Relaxed structures from a DFT study of the aqueous equilibrium [Ti(H2O)7]⁴⁺ + Cl⁻ ⇌ [TiCl(H2O)5]³⁺ + 2 H2O

They can include metastable forms and fragments. Learned potentials proposed many of the starting structures.

A dissolved species (1 Cl, 12 H, 6 O and 1 Ti atoms, charge +3, singlet), relaxed in B3LYP-D4 in a continuum of water:
20
pbc="F F F"
Ti -0.006 0.148 0.363
Cl -0.03 1.374 2.198
O 1.862 -0.582 1.003
O -1.08 1.674 -0.635
O -0.269 -1.742 1.138
O -0.039 -0.855 -1.424
O -2.055 -0.242 0.534
O 1.406 1.279 -0.633
H -0.633 -1.613 -1.579
H -2.652 0.489 0.292
H 1.162 1.849 -1.384
H -2.432 -0.696 1.31
H -0.881 2.617 -0.492
H 0.129 -0.415 -2.277
H -0.904 -2.378 0.758
H 2.321 -1.189 0.39
H -1.254 1.557 -1.588
H 2.307 0.945 -0.797
H 2.539 0.016 1.371
H 0.51 -2.236 1.452

A dissolved species (1 Cl, 10 H, 5 O and 1 Ti atoms, charge +3, singlet), relaxed in B3LYP-D4 in a continuum of water:
17
pbc="F F F"
Ti 0.367 0.113 0.299
Cl 2.032 0.577 1.648
O -1.008 1.173 1.284
O 1.413 -1.042 -0.957
O -0.142 -1.506 1.327
O 0.731 1.67 -0.874
O -1.188 -0.322 -0.941
H -2.108 -0.027 -0.813
H 0.191 1.86 -1.666
H 1.34 -2.016 -0.965
H -1.655 0.764 1.89
H -0.888 -2.082 1.069
H 1.694 -0.737 -1.841
H -1.139 -0.9 -1.724
H 1.436 2.342 -0.803
H 0.291 -1.886 2.115
H -1.367 2.019 0.953

A dissolved species (1 Cl, 12 H, 6 O and 1 Ti atoms, charge +3, singlet), relaxed in B3LYP-D4 in a continuum of water:
20
pbc="F F F"
Ti 0.058 0.404 0.149
Cl 0.432 2.473 0.81
O -0.248 -1.507 -0.496
O 1.924 -0.349 0.589
O 0.013 -0.166 2.187
O -1.143 0.988 -1.428
O 1.35 0.745 -1.502
O -1.93 0.341 0.782
H 0.441 -2.186 -0.606
H -1.066 -1.805 -0.934
H 2.616 -0.351 -0.098
H 2.071 -1.106 1.185
H 0.758 0.039 2.782
H -0.247 -1.089 2.369
H -2.081 1.23 -1.342
H -0.965 0.744 -2.354
H 1.404 0.015 -2.148
H 1.265 1.568 -2.018
H -2.087 0.26 1.741
H -2.566 -0.247 0.332

A dissolved species (1 Cl, 12 H, 6 O and 1 Ti atoms, charge +3, singlet), relaxed in B3LYP-D4 in a continuum of water:
20
pbc="F F F"
Ti 0.382 0.052 -0.223
Cl 2.251 0.35 -1.352
O 0.154 -1.94 -0.802
O 0.843 1.232 1.396
O 1.458 -1.175 1.129
O -0.785 0.012 -1.941
O -1.361 -0.209 0.795
O -0.165 2.062 -0.648
H 2.251 -0.837 1.586
H -1.624 0.505 -1.988
H -0.739 -2.331 -0.853
H 0.921 -1.637 1.801
H -0.139 2.378 -1.569
H 0.832 0.907 2.315
H -1.03 2.338 -0.287
H 0.73 -2.592 -0.361
H -0.865 -0.776 -2.508
H -2.107 -0.757 0.49
H 0.602 2.176 1.396
H -1.607 0.242 1.622

A dissolved species (1 Cl, 14 H, 7 O and 1 Ti atoms, charge +3, singlet), relaxed in B3LYP-D4 in a continuum of water:
23
pbc="F F F"
Ti -0.305 0.074 -0.106
Cl -2.308 -0.095 -1.259
O 1.789 0.377 -0.321
O -0.749 -1.992 0.237
O -1.788 0.102 1.46
O 0.722 -0.495 1.689
O 0.44 -0.946 -1.868
O -0.134 1.883 0.905
O -0.205 1.647 -1.563
H 2.227 1.07 0.204
H 2.199 0.365 -1.204
H -1.158 -2.509 -0.48
H -0.017 -2.536 0.584
H -2.173 -0.768 1.666
H -1.57 0.52 2.312
H 1.619 -0.86 1.584
H 0.279 -1.001 2.392
H 0.984 -1.736 -1.689
H -0.219 -1.222 -2.529
H 0.151 2.675 0.416
H 0.312 1.884 1.772
H -0.762 1.586 -2.358
H 0.667 1.975 -1.846

A dissolved species with 12 outer waters (1 Cl, 36 H, 18 O and 1 Ti atoms, charge +3, singlet), relaxed in B3LYP-D4 in a continuum of water:
56
pbc="F F F"
Ti 1.194 -0.108 -0.268
Cl 3.303 0.045 -1.108
O 1.083 -2.182 -0.361
O 1.192 1.435 1.102
O 2.121 -0.847 1.43
O 0.459 -0.579 -2.127
O -0.701 -0.298 0.374
O 0.762 1.71 -1.297
H 2.786 -0.265 1.91
H -0.469 -0.254 -2.352
H 0.167 -2.541 -0.5
H 1.529 -1.257 2.117
H 0.571 1.647 -2.246
H 0.948 1.201 2.048
H 0.131 2.366 -0.885
H 1.523 -2.763 0.328
H 0.55 -1.492 -2.538
H -1.23 -1.104 0.12
H 0.644 2.242 0.896
H -1.235 0.343 0.943
O -2.316 -2.477 -3.073
H -2.35 -1.492 -3.121
H -3.126 -2.808 -3.49
O 2.185 -3.86 1.36
H 1.868 -4.766 1.215
H 1.868 -3.623 2.247
O -1.548 2.05 -4.746
H -2.253 2.097 -5.412
H -1.456 2.96 -4.422
O 0.239 0.913 3.508
H 0.61 1.332 4.299
H 0.309 -0.06 3.643
O -1.559 -2.64 -0.484
H -1.953 -2.684 -1.393
H -2.02 -3.295 0.062
O 0.398 -2.861 -3.429
H -0.586 -2.911 -3.414
H 0.7 -3.638 -2.933
O -1.931 1.405 1.911
H -2.82 1.188 2.231
H -1.323 1.321 2.683
O 0.524 -1.82 3.358
H -0.271 -2.303 3.081
H 0.908 -2.342 4.081
O -0.6 3.232 0.312
H -0.617 4.214 0.448
H -1.312 2.825 0.847
O -1.941 0.22 -2.803
H -1.856 0.917 -3.507
H -2.433 0.63 -2.075
O -0.55 5.926 0.596
H -1.377 6.364 0.337
H -0.387 6.233 1.503
O 3.913 0.634 2.65
H 4.157 0.291 3.525
H 3.579 1.53 2.819

A dissolved species with 12 outer waters (1 Cl, 36 H, 18 O and 1 Ti atoms, charge +3, singlet), relaxed in B3LYP-D4 in a continuum of water:
56
pbc="F F F"
Ti 1.478 0.597 -0.697
Cl 3.24 1.652 -1.685
O 2.022 -1.261 -1.339
O 1.363 1.791 1.03
O 2.82 -0.174 0.69
O 0.454 0.255 -2.53
O -0.078 -0.28 0.134
O 0.397 2.328 -1.14
H 3.344 0.469 1.255
H -0.519 0.499 -2.513
H 1.386 -1.875 -1.806
H 2.414 -0.843 1.307
H 0.386 2.67 -2.085
H 1.164 1.368 1.925
H -0.545 2.362 -0.797
H 2.734 -1.811 -0.894
H 0.464 -0.651 -2.902
H -0.68 -0.933 -0.36
H 0.805 2.58 0.945
H -0.664 0.143 0.848
O 0.709 0.619 3.288
H 1.043 -0.299 3.16
H 1.102 0.939 4.115
O -1.716 0.629 1.899
H -1.127 0.63 2.681
H -2.291 -0.176 1.933
O 0.164 -2.513 -2.684
H -0.64 -2.555 -2.123
H 0.255 -3.368 -3.133
O 1.654 -1.834 2.438
H 0.962 -2.407 2.069
H 2.222 -2.418 2.965
O -2.089 2.334 -0.216
H -2.071 1.849 0.641
H -2.532 3.18 -0.054
O -5.876 -0.92 1.174
H -6.058 -0.027 1.508
H -6.169 -0.899 0.249
O -3.239 -1.589 1.416
H -4.201 -1.364 1.338
H -3.2 -2.365 1.996
O 3.901 -2.838 -0.375
H 3.557 -3.717 -0.149
H 4.282 -2.502 0.452
O 4.297 1.476 2.118
H 4.738 1.049 2.87
H 3.761 2.182 2.512
O -2.177 0.634 -2.362
H -2.705 0.907 -3.128
H -2.333 1.306 -1.658
O 0.4 3.288 -3.595
H 0.312 2.568 -4.241
H -0.355 3.871 -3.772
O -1.88 -1.749 -0.992
H -2.229 -1.004 -1.531
H -2.459 -1.807 -0.193

A dissolved species with 12 outer waters (1 Cl, 34 H, 17 O and 1 Ti atoms, charge +3, singlet), relaxed in B3LYP-D4 in a continuum of water:
53
pbc="F F F"
Ti 1.415 0.014 -0.558
Cl 3.62 -0.377 -0.204
O 1.232 1.286 0.962
O 1.211 -1.206 -2.117
O 0.925 -1.489 0.604
O 1.793 1.488 -1.775
O -0.539 0.384 -0.836
H -1.175 0.681 -0.114
H 1.112 2.251 -1.926
H 0.541 -1.954 -2.032
H 1.122 0.958 1.918
H -0.052 -1.771 0.65
H 1.038 -0.769 -3.024
H -1.063 0.05 -1.626
H 2.681 1.715 -2.221
H 1.395 -1.751 1.479
H 0.667 2.116 0.861
O 2.038 -1.954 2.851
H 1.643 -2.692 3.342
H 1.684 -1.132 3.268
O -1.761 -0.04 3.418
H -2.27 0.315 4.162
H -1.913 -1.016 3.428
O 0.515 -0.141 -4.364
H -0.43 -0.13 -4.092
H 0.777 0.791 -4.42
O 4.031 2.022 -2.93
H 4.66 2.463 -2.337
H 3.908 2.64 -3.668
O -2.061 -2.781 3.253
H -2.913 -3.173 3.502
H -1.392 -3.303 3.725
O -0.764 -2.94 -1.93
H -0.699 -3.868 -2.204
H -1.096 -2.937 -1.005
O 0.143 3.405 -2.004
H -0.633 3.183 -2.541
H -0.185 3.466 -1.074
O -0.447 3.274 0.672
H -1.237 2.722 0.89
H -0.448 4.023 1.287
O -2.179 1.203 1.035
H -2.091 0.737 1.907
H -3.121 1.182 0.807
O -1.808 -0.59 -2.926
H -1.663 -1.544 -2.735
H -2.765 -0.466 -3.017
O 0.893 0.452 3.393
H -0.085 0.302 3.498
H 1.151 1.081 4.085
O -1.55 -2.222 0.635
H -1.775 -2.535 1.545
H -2.083 -1.421 0.5

A dissolved species with 12 outer waters (1 Cl, 34 H, 17 O and 1 Ti atoms, charge +3, singlet), relaxed in B3LYP-D4 in a continuum of water:
53
pbc="F F F"
Ti 0.026 1.195 0.798
Cl 1.151 2.73 1.99
O -1.757 1.668 1.378
O 1.755 0.437 0.057
O 0.074 -0.273 2.06
O -0.14 2.418 -0.748
O -0.885 -0.231 -0.461
H -1.093 0.097 -1.373
H -0.49 2.038 -1.613
H 1.679 -0.53 -0.212
H -2.469 1.037 1.791
H -0.574 -1.068 2.004
H 2.244 0.912 -0.689
H -0.288 -1.023 -0.59
H 0.593 3.108 -0.995
H 0.978 -0.68 2.385
H -2.21 2.527 1.056
O 1.762 3.951 -1.415
H 1.558 4.484 -2.199
H 2.341 3.214 -1.732
O -0.927 1.044 -2.814
H -0.114 0.754 -3.307
H -1.607 1.265 -3.468
O 2.935 1.571 -1.984
H 2.478 1.11 -2.736
H 3.882 1.392 -2.087
O 1.828 -2.428 -3.279
H 1.27 -3.041 -3.785
H 2.737 -2.731 -3.435
O -2.925 -1.759 4.157
H -3.665 -2.308 4.462
H -2.426 -1.532 4.958
O -3.6 0.235 2.351
H -4.02 -0.27 1.637
H -3.353 -0.437 3.03
O 2.176 -1.456 2.81
H 2.962 -1.133 2.34
H 1.962 -2.33 2.398
O 1.45 0.251 -3.833
H 1.588 -0.72 -3.706
H 1.634 0.422 -4.769
O -2.851 3.852 0.588
H -2.568 4.056 -0.318
H -3.82 3.799 0.542
O 1.095 -1.978 -0.674
H 1.384 -2.289 -1.562
H 1.174 -2.711 -0.02
O -1.382 -2.381 2.005
H -1.967 -2.306 2.799
H -1.976 -2.413 1.238
O 1.068 -3.597 1.532
H 1.185 -4.551 1.655
H 0.14 -3.392 1.784
